Relaxed structures: Ia-3 Lu2O3(110) on R32 Ga7Te10(01-12)

2 cells of Lu2O3(110) on 1 of Ga7Te10(01-12), with [001] along [01-1-1]; the film is strained by −0.1% and −0.7% in the plane and +0.4% along its normal. The learned potential PET-MAD placed the film on the substrate, for up to three pairs of terminations. DFT then relaxed up to 6 Å on each side of the interface, with the rest of the substrate held and the rest of the film rigid, and the same atoms of each slab alone.

The interface (56 Ga, 80 Lu, 120 O and 80 Te atoms), relaxed in r2SCAN+rVV10:
336
Lattice="10.2237 0 0 0 14.3833 0 0 0 60.48" pbc="T T F"
Te 0.302 5.993 6.678
Te 7.864 12.611 7.509
Ga 4.647 3.674 7.573
Ga 9.065 10.288 7.789
Te 8.714 2.454 7.92
Te 7.324 8.446 7.901
Te 1.292 10.125 8.176
Te 4.728 0.679 8.281
Ga 9.472 0.109 8.364
Ga 1.19 7.513 8.431
Te 3.774 7.214 9.018
Te 2.015 3.575 9.15
Ga 6.684 1.876 9.497
Te 4.523 11.44 9.65
Te 1.132 13.74 9.956
Ga 2.994 1.349 10.139
Ga 6.935 12.198 10.051
Te 6.25 4.316 10.323
Ga 8.119 8.37 10.362
Ga 3.726 4.992 10.491
Te 10.017 6.6 10.624
Ga 4.259 9.128 10.778
Te 8.829 10.8 11.303
Te 7.218 0.077 11.428
Ga 9.834 0.29 11.968
Te 9.843 2.925 12.019
Te 6.194 7.913 12.135
Te 2.182 9.566 12.413
Te 3.702 1.228 12.643
Ga 1.039 7.192 12.88
Te 3.054 5.436 13.038
Ga 1.985 3.023 13.272
Ga 7.157 10.139 13.262
Te 5.43 11.927 13.884
Te 0.318 13.109 13.884
Ga 8.876 3.023 14.496
Ga 3.703 10.139 14.506
Te 7.806 5.436 14.73
Ga 9.821 7.192 14.887
Te 7.158 1.228 15.125
Te 8.678 9.566 15.355
Te 4.666 7.913 15.633
Ga 1.062 0.242 15.837
Te 1.009 2.889 15.753
Te 3.673 0 16.331
Te 2.024 10.773 16.482
Te 4.481 4.233 16.873
Ga 6.587 9.157 16.967
Te 0.924 6.572 17.129
Ga 6.927 4.984 17.212
Ga 2.798 8.413 17.474
Ga 7.956 1.222 17.56
Ga 3.827 12.176 17.822
Te 9.83 13.764 17.905
Ga 4.167 1.965 18.067
Te 6.273 11.425 18.16
Te 8.73 3.581 18.552
Te 7.081 7.192 18.703
Ga 9.692 7.434 19.197
Te 9.745 10.081 19.281
Te 6.088 0.721 19.401
Te 2.076 2.375 19.678
Te 3.596 8.42 19.909
Ga 0.933 0 20.146
Te 2.948 12.628 20.304
Ga 7.051 2.947 20.528
Ga 1.878 10.214 20.538
Te 5.324 4.735 21.15
Te 0.212 5.918 21.15
Ga 3.597 2.947 21.772
Ga 8.77 10.214 21.762
Te 7.7 12.628 21.995
Ga 9.715 0 22.153
Te 7.052 8.42 22.391
Te 8.572 2.375 22.621
Te 4.56 0.721 22.899
Te 0.903 10.081 23.019
Ga 0.956 7.434 23.102
Te 3.567 7.192 23.596
Te 1.918 3.581 23.748
Te 4.375 11.425 24.139
Ga 6.481 1.965 24.233
Te 0.818 13.764 24.395
Ga 6.821 12.176 24.477
Ga 2.692 1.222 24.74
Ga 7.85 8.413 24.826
Ga 3.721 4.984 25.088
Te 9.724 6.572 25.171
Ga 4.061 9.157 25.333
Te 6.167 4.233 25.426
Te 8.624 10.773 25.818
Te 6.975 0 25.969
Ga 9.586 0.242 26.463
Te 9.639 2.889 26.547
Te 5.982 7.913 26.667
Te 1.97 9.566 26.944
Te 3.49 1.228 27.175
Ga 0.827 7.192 27.412
Te 2.842 5.436 27.57
Ga 1.772 3.023 27.803
Ga 6.945 10.139 27.794
Te 5.218 11.927 28.416
Te 0.106 13.109 28.416
Ga 8.664 3.023 29.028
Ga 3.491 10.139 29.038
Te 7.594 5.436 29.261
Ga 9.609 7.192 29.419
Te 6.946 1.228 29.657
Te 8.466 9.566 29.887
Te 4.463 7.928 30.154
Te 0.774 2.873 30.3
Ga 0.784 0.225 30.435
Te 3.424 0.004 30.767
Te 1.707 10.757 30.886
Te 4.595 3.792 31.138
Ga 6.403 9.139 31.505
Te 0.674 6.514 31.618
Ga 6.818 5.098 31.797
Ga 2.426 8.374 31.827
Ga 3.637 12.089 32.048
Ga 7.728 1.256 32.18
Te 9.534 13.758 32.545
Te 6.057 11.458 32.601
Ga 3.84 1.798 32.706
Te 8.501 3.608 33.253
Te 6.955 7.289 33.253
Te 5.892 0.742 34.108
Ga 9.694 7.037 34.237
Te 3.371 8.626 34.184
Te 1.902 2.357 34.395
Te 4.524 4.874 34.419
Te 9.348 10.13 34.429
Te 2.711 12.676 34.417
Ga 0.739 0.053 34.826
Ga 6.401 3.283 34.972
Ga 1.59 10.365 35.028
O 9.952 14.228 36.4
O 7.081 3.204 36.707
Lu 8.589 12.371 36.799
O 1.882 10.51 36.87
O 7.799 6.654 37.011
O 2.61 13.958 37.047
Lu 8.339 1.417 37.074
Lu 3.453 5.425 37.075
Lu 8.297 8.69 37.132
Lu 3.175 1.59 37.178
Lu 3.229 8.636 37.226
O 1.982 6.826 37.324
O 4.699 7.186 37.274
O 7.574 10.679 37.317
O 7.334 13.887 37.337
O 9.769 2.863 37.364
Lu 8.707 4.799 37.359
O 4.582 10.204 37.381
Lu 3.543 12.029 37.364
O 2.556 3.569 37.473
O 4.812 1.533 38.458
O 9.857 8.783 38.492
O 9.774 12.194 38.52
Lu 1.036 13.84 38.497
Lu 6.177 6.631 38.578
O 4.743 4.892 38.677
O 10.204 5.248 38.804
Lu 6.069 10.486 38.808
O 5.087 12.464 38.796
Lu 6.093 3.244 38.861
Lu 0.985 3.316 38.857
Lu 0.951 10.48 38.853
O 1.99 1.341 38.955
O 7.123 8.535 38.95
O 7.59 1.64 39.057
O 7.504 4.851 39.101
Lu 0.964 7.137 39.117
O 2.304 12.189 39.138
Lu 6.146 14.273 39.089
O 2.371 8.9 39.188
Lu 8.636 8.948 40.444
Lu 3.542 1.728 40.451
O 5.157 6.961 40.523
O 4.661 10.26 40.541
O 0.035 14.169 40.467
O 9.778 3.067 40.552
O 2.349 3.603 40.634
O 7.444 10.825 40.606
Lu 9.01 12.307 40.649
Lu 3.91 5.094 40.678
Lu 9.001 5.076 40.689
Lu 3.888 12.273 40.684
O 5.141 3.166 40.807
O 2.329 6.563 40.756
O 10.215 10.427 40.799
O 7.448 13.776 40.767
O 4.675 14.319 40.833
Lu 8.685 1.266 40.918
O 9.75 7.134 40.854
Lu 3.573 8.444 40.923
Lu 1.008 3.066 42.238
O 7.426 5.157 42.16
Lu 6.12 10.258 42.238
O 2.314 12.349 42.16
O 2.455 1.339 42.25
O 7.567 8.531 42.25
O 7.118 1.656 42.401
O 2.006 8.848 42.401
Lu 0.993 6.888 42.483
Lu 6.106 6.888 42.483
Lu 0.994 14.08 42.483
Lu 6.105 14.08 42.483
O 10.202 4.926 42.567
O 5.09 12.118 42.567
Lu 6.093 3.519 42.727
O 4.646 5.248 42.716
Lu 0.981 10.711 42.727
O 9.758 12.439 42.716
O 9.898 1.431 42.807
O 4.786 8.623 42.807
O 1.984 3.39 44.147
Lu 8.658 5.323 44.056
O 2.434 6.661 44.133
O 7.096 10.582 44.147
Lu 3.546 12.515 44.056
O 7.546 13.852 44.133
O 4.779 0.025 44.214
O 9.891 7.217 44.214
Lu 3.203 1.498 44.303
Lu 8.332 1.5 44.301
Lu 3.22 8.692 44.301
Lu 8.315 8.69 44.303
O 4.773 2.966 44.389
O 9.885 10.158 44.389
O 7.544 3.535 44.469
Lu 3.555 4.863 44.545
O 7.087 6.794 44.457
O 2.432 10.727 44.469
Lu 8.667 12.055 44.545
O 1.975 13.985 44.457
O 9.888 1.557 45.799
O 4.776 8.748 45.799
O 9.756 4.919 45.88
Lu 0.986 6.656 45.869
O 4.644 12.111 45.88
Lu 6.098 13.847 45.869
O 5.106 5.25 46.037
O 10.217 12.442 46.037
Lu 0.994 3.291 46.119
Lu 6.105 3.289 46.118
Lu 0.994 10.481 46.118
Lu 6.106 10.483 46.119
O 7.104 1.329 46.2
O 1.992 8.521 46.2
O 2.454 1.664 46.357
O 2.323 5.027 46.44
Lu 6.114 7.117 46.367
O 7.566 8.856 46.357
O 7.434 12.218 46.44
Lu 1.002 14.308 46.367
Lu 8.657 1.719 47.69
Lu 3.545 8.911 47.69
O 4.667 3.051 47.77
O 7.438 3.62 47.846
O 0.011 6.985 47.781
O 9.779 10.243 47.77
O 2.327 10.812 47.846
O 5.122 14.177 47.781
Lu 3.881 5.082 47.937
Lu 9.009 5.087 47.934
Lu 3.897 12.279 47.934
Lu 8.993 12.273 47.937
O 7.432 6.561 48.026
O 2.32 13.752 48.026
O 0.001 3.19 48.091
O 4.665 7.116 48.104
O 5.113 10.382 48.091
O 9.777 14.307 48.104
Lu 3.553 1.262 48.183
Lu 8.665 8.454 48.183
O 2.312 5.137 49.424
O 7.424 12.329 49.424
O 7.582 1.333 49.532
Lu 6.128 3.052 49.534
O 2.47 8.525 49.532
Lu 1.016 10.244 49.534
O 1.998 1.649 49.696
O 7.11 8.841 49.696
O 5.108 4.92 49.838
Lu 0.986 6.887 49.754
Lu 6.122 6.88 49.77
O 10.22 12.111 49.838
Lu 1.01 14.072 49.77
Lu 6.098 14.079 49.754
Lu 0.978 3.528 49.989
O 9.734 5.254 50.035
Lu 6.09 10.72 49.989
O 4.623 12.446 50.035
O 4.762 1.427 50.118
O 9.874 8.619 50.118
O 7.135 3.397 51.438
Lu 3.599 5.316 51.367
O 2.024 10.588 51.438
Lu 8.711 12.508 51.367
O 9.893 0.008 51.465
O 7.543 6.639 51.482
O 4.782 7.199 51.465
O 2.431 13.83 51.482
Lu 8.351 1.496 51.631
Lu 3.239 8.688 51.631
Lu 3.207 1.471 51.72
O 9.917 3.01 51.744
O 1.983 6.799 51.709
Lu 8.318 8.662 51.72
O 4.805 10.201 51.744
O 7.095 13.991 51.709
O 2.427 3.523 51.767
O 7.539 10.714 51.767
Lu 8.722 4.905 52.053
Lu 3.61 12.097 52.053
O 4.818 1.513 53.102
O 4.681 4.901 53.131
Lu 6.132 6.577 53.141
O 9.93 8.705 53.102
O 9.792 12.093 53.131
Lu 1.02 13.769 53.141
Lu 1.047 3.297 53.287
Lu 6.154 3.308 53.321
Lu 1.042 10.499 53.321
Lu 6.159 10.488 53.287
Lu 6.142 0.011 53.503
O 1.713 1.348 53.513
O 0.185 5.239 53.495
Lu 1.03 7.203 53.503
O 6.825 8.54 53.513
O 5.297 12.431 53.495
O 7.57 1.589 53.641
O 2.458 8.78 53.641
O 7.384 4.991 53.727
O 2.272 12.182 53.727

The strained slab of Ia-3 Lu2O3(110) alone (80 Lu and 120 O atoms), relaxed in r2SCAN+rVV10:
200
Lattice="10.2237 0 0 0 14.3833 0 0 0 30.24" pbc="T T F"
O 7.058 3.278 6.764
Lu 3.462 5.403 6.825
O 7.772 6.677 6.771
O 4.697 7.128 6.84
O 1.946 10.47 6.764
Lu 8.574 12.595 6.825
O 2.66 13.868 6.771
O 9.809 14.319 6.84
Lu 3.184 1.473 7.043
Lu 8.297 1.504 7.031
O 2.548 3.483 6.962
Lu 3.185 8.696 7.031
Lu 8.296 8.665 7.043
O 7.659 10.674 6.962
O 2.005 6.782 7.112
O 7.117 13.974 7.112
O 9.763 2.963 7.157
Lu 8.566 4.761 7.214
O 4.651 10.155 7.157
Lu 3.454 11.953 7.214
O 4.765 1.547 8.346
Lu 6.106 6.658 8.342
O 9.877 8.738 8.346
Lu 0.994 13.85 8.342
O 4.63 4.929 8.478
O 9.742 12.12 8.478
Lu 0.992 3.342 8.593
O 10.192 5.251 8.634
Lu 6.104 10.533 8.593
O 5.08 12.443 8.634
O 2.007 1.354 8.748
Lu 6.084 3.274 8.667
O 7.119 8.546 8.748
Lu 0.972 10.466 8.667
O 7.525 1.652 8.997
O 7.421 4.968 9.001
Lu 0.982 7.099 8.958
O 2.413 8.843 8.997
O 2.309 12.16 9.001
Lu 6.094 14.291 8.958
Lu 3.545 1.743 10.296
O 9.811 3.053 10.341
O 5.158 6.971 10.327
Lu 8.656 8.935 10.296
O 4.699 10.245 10.341
O 0.046 14.163 10.327
O 2.341 3.61 10.421
O 7.453 10.801 10.421
Lu 3.906 5.093 10.526
Lu 9.007 5.067 10.517
Lu 3.896 12.258 10.517
Lu 9.018 12.285 10.526
O 2.335 6.561 10.605
O 7.447 13.752 10.605
O 5.109 3.186 10.67
O 9.771 7.121 10.688
O 10.221 10.378 10.67
O 4.659 14.313 10.688
Lu 8.698 1.256 10.759
Lu 3.586 8.447 10.759
O 7.437 5.154 11.998
O 2.326 12.346 11.998
O 2.466 1.336 12.088
Lu 1.02 3.064 12.076
O 7.578 8.528 12.088
Lu 6.131 10.255 12.076
O 7.129 1.654 12.24
O 2.018 8.845 12.24
Lu 1.005 6.886 12.322
Lu 6.118 6.886 12.321
Lu 1.006 14.078 12.321
Lu 6.117 14.077 12.322
O 10.214 4.924 12.405
O 5.102 12.115 12.405
O 9.91 1.429 12.646
Lu 6.105 3.516 12.565
O 4.657 5.245 12.554
O 4.798 8.62 12.646
Lu 0.993 10.708 12.565
O 9.769 12.437 12.554
Lu 8.67 5.321 13.894
Lu 3.558 12.512 13.894
O 1.996 3.387 13.985
O 2.446 6.658 13.971
O 7.108 10.579 13.985
O 7.558 13.85 13.971
O 4.791 0.023 14.052
Lu 3.215 1.496 14.141
Lu 8.343 1.497 14.139
O 9.903 7.215 14.052
Lu 3.231 8.689 14.139
Lu 8.327 8.687 14.141
O 4.784 2.964 14.228
O 9.896 10.155 14.228
O 7.556 3.532 14.307
O 7.099 6.791 14.295
O 2.444 10.724 14.307
O 1.987 13.983 14.295
Lu 3.566 4.86 14.383
Lu 8.678 12.052 14.383
O 9.899 1.554 15.637
O 4.787 8.746 15.637
O 9.767 4.917 15.718
Lu 0.998 6.653 15.707
O 4.656 12.108 15.718
Lu 6.11 13.845 15.707
O 5.117 5.248 15.875
O 0.005 12.44 15.875
O 7.116 1.326 16.038
Lu 1.006 3.288 15.957
Lu 6.117 3.286 15.956
O 2.004 8.518 16.038
Lu 1.005 10.478 15.956
Lu 6.118 10.48 15.957
O 2.466 1.661 16.195
Lu 6.125 7.114 16.205
O 7.578 8.853 16.195
Lu 1.013 14.306 16.205
O 2.334 5.024 16.278
O 7.446 12.216 16.278
Lu 8.668 1.716 17.528
Lu 3.557 8.908 17.528
O 4.679 3.048 17.608
O 0.022 6.982 17.619
O 9.791 10.24 17.608
O 5.134 14.174 17.619
O 7.45 3.618 17.684
O 2.338 10.809 17.684
Lu 3.893 5.079 17.775
Lu 9.021 5.085 17.772
Lu 3.909 12.276 17.772
Lu 9.004 12.271 17.775
O 0.013 3.188 17.929
O 7.444 6.558 17.864
O 4.676 7.113 17.942
O 5.125 10.379 17.929
O 2.332 13.749 17.864
O 9.788 14.305 17.942
Lu 3.565 1.259 18.021
Lu 8.677 8.451 18.021
O 2.324 5.135 19.262
O 7.435 12.326 19.262
O 7.593 1.331 19.369
Lu 6.139 3.049 19.372
O 2.481 8.522 19.369
Lu 1.027 10.241 19.372
O 2.01 1.647 19.534
O 7.122 8.838 19.534
Lu 0.997 6.884 19.592
Lu 6.134 6.878 19.608
Lu 1.022 14.069 19.608
Lu 6.109 14.076 19.592
O 5.119 4.917 19.676
O 0.008 12.109 19.676
Lu 0.99 3.525 19.827
Lu 6.101 10.717 19.827
O 9.746 5.252 19.873
O 4.634 12.443 19.873
O 4.773 1.425 19.956
O 9.885 8.617 19.956
Lu 3.61 5.314 21.205
Lu 8.722 12.505 21.205
O 9.905 0.005 21.303
O 7.147 3.394 21.276
O 7.555 6.636 21.32
O 4.793 7.197 21.303
O 2.035 10.586 21.276
O 2.443 13.828 21.32
Lu 8.363 1.494 21.469
O 1.994 6.797 21.547
Lu 3.251 8.685 21.469
O 7.106 13.988 21.547
Lu 3.218 1.468 21.558
O 9.928 3.007 21.582
O 2.439 3.52 21.605
Lu 8.33 8.66 21.558
O 4.816 10.199 21.582
O 7.551 10.712 21.605
Lu 8.733 4.902 21.891
Lu 3.621 12.094 21.891
O 4.829 1.51 22.94
O 9.941 8.702 22.94
O 4.692 4.899 22.969
Lu 6.143 6.574 22.979
O 9.804 12.09 22.969
Lu 1.032 13.766 22.979
Lu 1.059 3.294 23.125
Lu 6.171 10.486 23.125
Lu 6.165 3.305 23.159
Lu 1.054 10.497 23.159
Lu 6.154 0.009 23.341
O 0.196 5.237 23.333
Lu 1.042 7.2 23.341
O 5.308 12.428 23.333
O 1.725 1.346 23.351
O 6.836 8.537 23.351
O 7.582 1.586 23.479
O 2.47 8.778 23.479
O 7.396 4.988 23.565
O 2.284 12.18 23.565

The interface (56 Ga, 80 Lu, 120 O and 80 Te atoms), relaxed in r2SCAN+rVV10:
336
Lattice="10.2237 0 0 0 14.3833 0 0 0 60.48" pbc="T T F"
Te 0.302 5.993 6.681
Te 7.864 12.611 7.511
Ga 4.647 3.674 7.575
Ga 9.065 10.288 7.791
Te 8.714 2.454 7.922
Te 7.324 8.446 7.903
Te 1.292 10.125 8.178
Te 4.728 0.679 8.283
Ga 9.472 0.109 8.366
Ga 1.19 7.513 8.433
Te 3.774 7.214 9.021
Te 2.015 3.575 9.152
Ga 6.684 1.876 9.499
Te 4.523 11.44 9.652
Te 1.132 13.74 9.958
Ga 2.994 1.349 10.141
Ga 6.935 12.198 10.053
Te 6.25 4.316 10.325
Ga 8.119 8.37 10.364
Ga 3.726 4.992 10.493
Te 10.017 6.6 10.626
Ga 4.259 9.128 10.78
Te 8.829 10.8 11.305
Te 7.218 0.077 11.43
Ga 9.834 0.29 11.97
Te 9.843 2.925 12.021
Te 6.194 7.913 12.137
Te 2.182 9.566 12.415
Te 3.702 1.228 12.645
Ga 1.039 7.192 12.883
Te 3.054 5.436 13.04
Ga 1.985 3.023 13.274
Ga 7.157 10.139 13.264
Te 5.43 11.927 13.886
Te 0.318 13.109 13.886
Ga 8.876 3.023 14.498
Ga 3.703 10.139 14.508
Te 7.806 5.436 14.732
Ga 9.821 7.192 14.89
Te 7.158 1.228 15.127
Te 8.678 9.566 15.357
Te 4.666 7.913 15.635
Ga 1.062 0.242 15.839
Te 1.009 2.889 15.755
Te 3.673 0 16.333
Te 2.024 10.773 16.484
Te 4.481 4.233 16.875
Ga 6.587 9.157 16.969
Te 0.924 6.572 17.131
Ga 6.927 4.984 17.214
Ga 2.798 8.413 17.476
Ga 7.956 1.222 17.562
Ga 3.827 12.176 17.824
Te 9.83 13.764 17.907
Ga 4.167 1.965 18.069
Te 6.273 11.425 18.163
Te 8.73 3.581 18.554
Te 7.081 7.192 18.705
Ga 9.692 7.434 19.199
Te 9.745 10.081 19.283
Te 6.088 0.721 19.403
Te 2.076 2.375 19.68
Te 3.596 8.42 19.911
Ga 0.933 0 20.148
Te 2.948 12.628 20.306
Ga 7.051 2.947 20.53
Ga 1.878 10.214 20.54
Te 5.324 4.735 21.152
Te 0.212 5.918 21.152
Ga 3.597 2.947 21.774
Ga 8.77 10.214 21.764
Te 7.7 12.628 21.997
Ga 9.715 0 22.155
Te 7.052 8.42 22.393
Te 8.572 2.375 22.623
Te 4.56 0.721 22.901
Te 0.903 10.081 23.021
Ga 0.956 7.434 23.105
Te 3.567 7.192 23.599
Te 1.918 3.581 23.75
Te 4.375 11.425 24.141
Ga 6.481 1.965 24.235
Te 0.818 13.764 24.397
Ga 6.821 12.176 24.48
Ga 2.692 1.222 24.742
Ga 7.85 8.413 24.828
Ga 3.721 4.984 25.09
Te 9.724 6.572 25.173
Ga 4.061 9.157 25.335
Te 6.167 4.233 25.429
Te 8.624 10.773 25.82
Te 6.975 0 25.971
Ga 9.586 0.242 26.465
Te 9.639 2.889 26.549
Te 5.982 7.913 26.669
Te 1.97 9.566 26.946
Te 3.49 1.228 27.177
Ga 0.827 7.192 27.414
Te 2.842 5.436 27.572
Ga 1.772 3.023 27.806
Ga 6.945 10.139 27.796
Te 5.218 11.927 28.418
Te 0.106 13.109 28.418
Ga 8.664 3.023 29.03
Ga 3.491 10.139 29.04
Te 7.594 5.436 29.263
Ga 9.609 7.192 29.421
Te 6.946 1.228 29.659
Te 8.466 9.566 29.889
Te 4.477 7.875 30.056
Te 0.801 2.884 30.285
Ga 0.754 0.22 30.46
Te 1.778 10.745 30.938
Te 3.418 0.156 30.969
Ga 6.377 9.107 31.405
Te 0.671 6.567 31.651
Ga 2.548 8.347 31.815
Ga 6.998 5.031 31.879
Ga 7.814 1.087 32.102
Ga 3.706 12.123 32.077
Te 6.165 11.455 32.414
Te 4.421 4.255 32.505
Te 9.682 13.749 32.544
Ga 3.753 1.66 33.174
Te 8.656 3.424 33.223
Te 7.055 7.342 33.175
Te 5.976 0.466 34.053
Ga 9.698 7.366 34.057
Te 3.433 8.214 34.197
Te 9.505 10.185 34.259
Te 2.85 12.356 34.489
Te 1.936 2.026 34.994
Ga 6.742 2.708 35.111
Te 5.399 4.91 35.059
Ga 1.718 9.941 35.089
Ga 0.73 13.691 35.688
O 7.437 2.452 36.782
O 2.149 9.73 36.886
O 7.228 5.736 36.984
Lu 3.563 0.298 37.119
Lu 8.661 7.405 37.075
O 1.98 13.075 37.114
Lu 3.463 4.004 37.314
O 2.845 6.003 37.322
Lu 8.657 11.271 37.321
O 7.894 13.208 37.267
O 4.567 2.099 37.392
Lu 8.754 4.152 37.371
Lu 3.604 11.358 37.376
Lu 8.711 0.738 37.511
Lu 3.512 7.975 37.517
O 9.518 9.283 37.518
O 10.019 2.495 37.614
O 9.937 5.915 37.634
O 4.855 9.706 37.594
O 4.785 13.106 37.654
Lu 6.093 2.539 38.752
Lu 0.932 9.738 38.77
O 7.231 11.043 38.843
O 2.56 0.608 38.929
O 2.094 3.855 38.898
O 4.854 4.379 38.912
O 7.628 7.739 38.885
O 9.969 11.618 38.939
Lu 6.478 13.113 38.937
Lu 1.381 5.922 38.959
Lu 6.412 5.896 39
O 7.279 0.788 39.13
O 4.865 7.39 39.134
Lu 1.304 13.117 39.129
O 9.991 0.201 39.185
O 7.685 4.026 39.178
O 2.14 7.994 39.151
O 2.54 11.244 39.215
Lu 0.964 2.073 39.309
Lu 6.072 9.254 39.268
O 10.015 5.985 40.537
O 4.91 13.179 40.54
O 5.041 2.159 40.608
Lu 3.558 3.876 40.621
O 10.116 9.35 40.63
Lu 8.648 11.057 40.624
O 9.657 2.476 40.807
Lu 8.67 7.69 40.838
O 4.556 9.666 40.791
Lu 3.586 0.516 40.862
Lu 8.649 0.528 40.866
O 2.561 5.768 40.914
Lu 3.554 7.716 40.86
O 7.662 12.953 40.909
Lu 8.668 4.362 41.108
O 7.201 6.058 41.078
Lu 3.568 11.552 41.113
O 2.13 13.281 41.134
O 2.248 2.247 41.199
O 7.336 9.424 41.167
Lu 1.005 6.141 42.422
Lu 6.117 13.333 42.422
O 10.106 0.281 42.502
O 4.539 4.215 42.513
O 4.995 7.473 42.502
O 9.651 11.407 42.513
O 7.335 0.851 42.578
O 2.223 8.043 42.578
Lu 0.669 2.312 42.669
Lu 5.764 2.318 42.666
Lu 0.652 9.509 42.666
Lu 5.781 9.504 42.669
O 4.549 0.421 42.823
O 7.341 3.791 42.758
O 10.109 4.346 42.836
O 9.661 7.613 42.823
O 2.229 10.983 42.758
O 4.997 11.538 42.836
Lu 6.109 5.684 42.914
Lu 0.997 12.876 42.914
Lu 8.654 0.297 44.241
O 2.236 2.388 44.163
Lu 3.542 7.488 44.241
O 7.348 9.579 44.163
O 2.095 5.761 44.253
O 7.207 12.953 44.253
O 7.656 6.078 44.404
O 2.544 13.27 44.404
Lu 3.556 4.119 44.486
Lu 8.669 4.119 44.486
Lu 3.557 11.31 44.486
Lu 8.668 11.311 44.486
O 9.683 2.157 44.569
O 4.571 9.348 44.569
Lu 3.569 0.75 44.73
O 5.016 2.478 44.719
Lu 8.681 7.941 44.73
O 10.128 9.67 44.719
O 4.876 5.854 44.81
O 9.987 13.045 44.81
O 7.678 0.621 46.15
Lu 1.004 2.554 46.058
O 7.227 3.891 46.136
O 2.566 7.812 46.15
Lu 6.116 9.746 46.058
O 2.115 11.083 46.136
O 9.994 4.448 46.217
O 4.882 11.639 46.217
Lu 1.347 5.92 46.306
Lu 6.442 5.922 46.303
Lu 1.33 13.114 46.303
Lu 6.458 13.112 46.306
O 4.889 0.197 46.392
O 10.001 7.388 46.392
O 2.118 0.766 46.472
Lu 6.107 2.094 46.548
O 2.575 4.024 46.459
O 7.23 7.957 46.472
Lu 0.995 9.285 46.548
O 7.686 11.216 46.459
O 4.886 5.979 47.802
O 9.998 13.171 47.802
O 10.13 2.15 47.883
Lu 8.675 3.886 47.872
O 5.018 9.342 47.883
Lu 3.563 11.078 47.872
O 4.556 2.481 48.04
O 9.668 9.673 48.04
Lu 3.557 0.519 48.121
Lu 8.668 0.522 48.122
Lu 3.556 7.713 48.122
Lu 8.668 7.711 48.121
O 7.669 5.751 48.202
O 2.558 12.943 48.202
O 7.339 2.257 48.443
Lu 3.548 4.347 48.37
O 2.096 6.086 48.36
O 2.227 9.449 48.443
Lu 8.66 11.539 48.37
O 7.207 13.278 48.36
Lu 6.092 6.147 49.715
Lu 0.98 13.338 49.715
O 5.023 0.287 49.771
O 9.671 4.229 49.782
O 10.135 7.478 49.771
O 4.559 11.42 49.782
O 2.229 0.852 49.86
Lu 0.651 2.316 49.936
O 7.341 8.043 49.86
Lu 5.763 9.508 49.936
Lu 5.788 2.338 49.96
O 2.23 3.793 50.041
Lu 0.676 9.53 49.96
O 7.342 10.985 50.041
O 9.617 0.428 50.148
O 4.978 4.352 50.128
O 4.505 7.62 50.148
O 10.09 11.544 50.128
Lu 1.024 5.672 50.176
Lu 6.136 12.863 50.176
Lu 3.575 0.316 51.528
O 7.373 2.422 51.477
O 7.248 5.752 51.492
Lu 8.687 7.508 51.528
O 2.261 9.614 51.477
O 2.137 12.943 51.492
O 2.558 6.052 51.747
O 7.669 13.243 51.747
Lu 8.708 4.129 51.826
Lu 3.596 11.321 51.826
O 4.609 2.15 51.854
Lu 3.57 4.059 51.925
O 9.721 9.342 51.854
Lu 8.682 11.251 51.925
O 10.191 2.483 52.008
O 5.08 9.675 52.008
O 10.018 5.871 52.136
O 4.907 13.063 52.136
Lu 8.696 0.736 52.174
Lu 3.584 7.928 52.174
Lu 6.239 2.636 53.304
Lu 1.127 9.828 53.304
O 2.599 0.634 53.402
O 5.034 4.433 53.364
O 7.71 7.826 53.402
O 10.145 11.624 53.364
Lu 1.363 5.935 53.472
Lu 6.509 5.91 53.491
Lu 1.397 13.101 53.491
Lu 6.475 13.127 53.472
O 2.033 3.944 53.601
O 7.145 11.136 53.601
O 10.103 0.28 53.69
Lu 1.119 2.012 53.691
O 7.765 4.114 53.749
O 4.991 7.471 53.69
Lu 6.231 9.204 53.691
O 2.653 11.306 53.749
O 7.028 0.721 53.768
O 1.916 7.913 53.768
